Relaxed structures: BaSbAs2

One point defect at a time was put into BaSbAs2: Ba vacancy; C interstitial; H interstitial. The perfect cell has 32 atoms. Its lattice was held, and the atoms relaxed.

A neutral Ba vacancy in BaSbAs2 (C2/m), 32-atom cell, relaxed in r2SCAN:
31
Lattice="2.3934 8.0522 -5.8214 2.3934 -8.0522 -5.8214 -10.3884 0 0.076" pbc="T T T"
Sb -1.021 0 -10.314
Ba 1.646 0 -7.79
Ba -3.613 -3.855 -7.733
Ba -3.613 3.855 -7.733
Sb -7.457 -3.99 -7.051
Sb -2.282 0 -7.119
Sb -7.457 3.99 -7.051
As -5.883 -6.117 -6.932
As -0.863 -5.841 -6.869
As -0.863 5.841 -6.869
As -5.883 6.117 -6.932
As -0.736 -2.149 -6.845
As -5.97 -1.814 -6.768
As -5.97 1.814 -6.768
As -0.736 2.149 -6.845
As 0.317 -6.224 -4.769
As -4.895 -5.889 -4.755
As -4.895 5.889 -4.755
As 0.317 6.224 -4.769
As -4.806 -2.19 -4.658
As 0.397 -1.863 -4.696
As 0.397 1.863 -4.696
As -4.806 2.19 -4.658
Sb 1.842 -4.092 -4.507
Sb 1.842 4.092 -4.507
Sb -3.285 0 -4.435
Ba -1.984 -4.02 -3.893
Ba -7.166 0 -3.853
Ba -1.984 4.02 -3.893
Ba -0.766 0 -1.605
Sb -4.699 0 -1.282

A neutral Ba vacancy in BaSbAs2 (C2/m), 32-atom cell, relaxed in PBEsol:
31
Lattice="2.3435 7.8555 -5.7109 2.3435 -7.8555 -5.7109 -10.2099 0 0.0589" pbc="T T T"
Sb -0.979 0 -10.078
Ba -3.567 -3.798 -7.559
Ba 1.572 0 -7.595
Ba -3.567 3.798 -7.559
Sb -2.334 0 -7.051
Sb 2.842 -3.889 -7.045
Sb 2.842 3.889 -7.045
As -5.794 -6.026 -6.837
As -0.831 -5.658 -6.756
As -0.831 5.658 -6.756
As -5.794 6.026 -6.837
As -0.75 -2.139 -6.733
As -5.849 -1.717 -6.68
As -5.849 1.717 -6.68
As -0.75 2.139 -6.733
As 0.326 -6.135 -4.661
As 0.326 6.135 -4.661
As -4.855 -5.715 -4.641
As -4.736 -2.19 -4.562
As 0.37 -1.772 -4.59
As 0.37 1.772 -4.59
As -4.736 2.19 -4.562
As -4.855 5.715 -4.641
Sb -8.356 -3.99 -4.323
Sb -3.197 0 -4.316
Sb -8.356 3.99 -4.323
Ba -1.949 -3.943 -3.843
Ba -7.033 0 -3.815
Ba -1.949 3.943 -3.843
Ba -0.766 0 -1.636
Sb -4.649 0 -1.308

A neutral C interstitial in BaSbAs2 (C2/m), 32-atom cell, relaxed in r2SCAN:
33
Lattice="2.3934 8.0522 -5.8214 2.3934 -8.0522 -5.8214 -10.3884 0 0.076" pbc="T T T"
Sb -0.925 0.026 -10.369
Ba -4.72 -0.119 -9.982
Ba 1.42 -0.001 -7.779
Ba -3.626 3.982 -7.665
Ba -3.688 -3.953 -7.555
As -5.849 0.941 -7.262
Sb -2.301 -0.006 -7.123
Sb -7.47 -4.087 -7.017
As -0.805 5.881 -6.952
As -5.987 -6.26 -6.868
As -0.824 -5.818 -6.914
As -0.848 2.206 -6.869
Sb -7.283 3.889 -6.859
As -5.962 6.177 -6.865
As -0.817 -2.203 -6.782
As -6.019 -1.71 -6.829
C -5.838 2.404 -6.141
As 0.326 -6.279 -4.772
As -4.8 -5.854 -4.75
As 0.385 1.85 -4.766
As -4.699 5.841 -4.776
As 0.324 6.256 -4.791
As -4.825 -2.121 -4.71
As 0.425 -1.877 -4.67
Sb 1.829 -4.126 -4.467
Sb -3.392 0.095 -4.496
As -4.858 2.423 -4.504
Sb 1.774 4.083 -4.407
Ba -1.941 -4.04 -3.876
Ba -7.155 0.051 -3.946
Ba -1.943 4.038 -3.856
Ba -0.87 0.056 -1.935
Sb -4.651 0.034 -1.359

A neutral C interstitial in BaSbAs2 (C2/m), 32-atom cell, relaxed in PBEsol:
33
Lattice="2.3435 7.8555 -5.7109 2.3435 -7.8555 -5.7109 -10.2099 0 0.0589" pbc="T T T"
Sb -0.884 0.025 -10.129
Ba -4.641 -0.131 -9.83
Ba 1.408 0.007 -7.58
Ba -3.602 3.857 -7.495
Ba -3.637 -3.844 -7.407
As -5.678 0.93 -7.176
Sb -2.31 -0.035 -7.061
Sb 2.803 -4.019 -6.99
As -5.864 -6.161 -6.774
As -0.809 -5.623 -6.788
As -0.843 2.185 -6.763
Sb -7.236 3.808 -6.796
As -0.799 5.681 -6.825
As -5.875 6.093 -6.804
As -0.77 -2.224 -6.683
As -5.942 -1.678 -6.718
C -5.786 2.384 -6.035
As 0.318 -6.191 -4.657
As -4.736 -5.663 -4.65
As 0.363 1.77 -4.66
As -4.638 5.641 -4.717
As 0.284 6.185 -4.675
As -4.749 -2.144 -4.601
As 0.414 -1.782 -4.571
Sb -3.329 0.099 -4.403
As -4.801 2.441 -4.402
Sb -8.38 -4.034 -4.255
Sb -8.45 4.013 -4.209
Ba -7.014 0.067 -3.915
Ba -1.902 -3.951 -3.815
Ba -1.906 3.948 -3.818
Ba -0.87 0.051 -1.893
Sb -4.612 0.032 -1.38

A neutral H interstitial in BaSbAs2 (C2/m), 32-atom cell, relaxed in r2SCAN:
33
Lattice="2.3934 8.0522 -5.8214 2.3934 -8.0522 -5.8214 -10.3884 0 0.076" pbc="T T T"
Sb -0.901 -0.024 -10.284
Ba -4.732 0.021 -9.627
Ba 1.598 -0.089 -7.705
Ba -3.601 -4.079 -7.642
Ba -3.546 3.899 -7.634
Sb 2.941 3.771 -7.199
Sb -7.394 -4.108 -7.072
Sb -2.197 -0.075 -7.101
As -0.783 -5.897 -6.874
As -0.739 -2.268 -6.85
As -0.731 2.116 -6.902
As -0.75 5.801 -6.874
As -5.939 -6.31 -6.844
As -5.953 -1.896 -6.833
As -5.894 1.694 -6.807
As -6.172 6.113 -6.613
As 0.524 6.174 -4.784
As 0.412 -6.277 -4.727
As -4.757 -5.903 -4.7
As -4.789 -2.241 -4.675
As 0.477 -1.882 -4.719
As 0.416 1.761 -4.735
As -4.693 2.157 -4.685
As -4.735 5.795 -4.661
Sb -3.287 -0.071 -4.458
Sb -8.482 -4.1 -4.418
Sb -8.475 3.931 -4.435
Ba -1.916 -4.057 -3.94
Ba -7.086 0.034 -3.948
Ba -1.862 4.003 -3.924
H -7.55 -1.973 -1.966
Ba -0.848 0.011 -1.879
Sb -4.615 -0.058 -1.29

A neutral H interstitial in BaSbAs2 (C2/m), 32-atom cell, relaxed in PBEsol:
33
Lattice="2.3435 7.8555 -5.7109 2.3435 -7.8555 -5.7109 -10.2099 0 0.0589" pbc="T T T"
Sb -0.873 -0.031 -10.06
Ba -4.644 0.024 -9.483
Ba -3.563 -3.977 -7.487
Ba 1.545 -0.089 -7.54
Ba -3.526 3.82 -7.471
Sb 2.847 3.675 -7.095
Sb -7.312 -4.011 -6.992
Sb -2.2 -0.067 -7.013
As -0.771 -5.68 -6.761
As -0.722 2.133 -6.79
As -0.743 5.606 -6.76
As -5.837 -6.211 -6.73
As -0.737 -2.276 -6.738
As -5.861 -1.795 -6.725
As -5.793 1.592 -6.699
As -6.089 6.01 -6.514
As 0.517 6.079 -4.686
As 0.383 -6.187 -4.626
As -4.679 -5.693 -4.606
As -4.725 -2.253 -4.579
As 0.458 -1.78 -4.624
As 0.393 1.651 -4.639
As -4.633 2.162 -4.586
As -4.669 5.582 -4.566
Sb -8.312 -4.007 -4.317
Sb -3.213 -0.073 -4.344
Sb -8.299 3.827 -4.329
Ba -1.881 -3.952 -3.881
Ba -6.966 0.023 -3.887
Ba -1.824 3.906 -3.88
H -7.384 -1.896 -1.984
Ba -0.847 0.008 -1.83
Sb -4.565 -0.048 -1.312
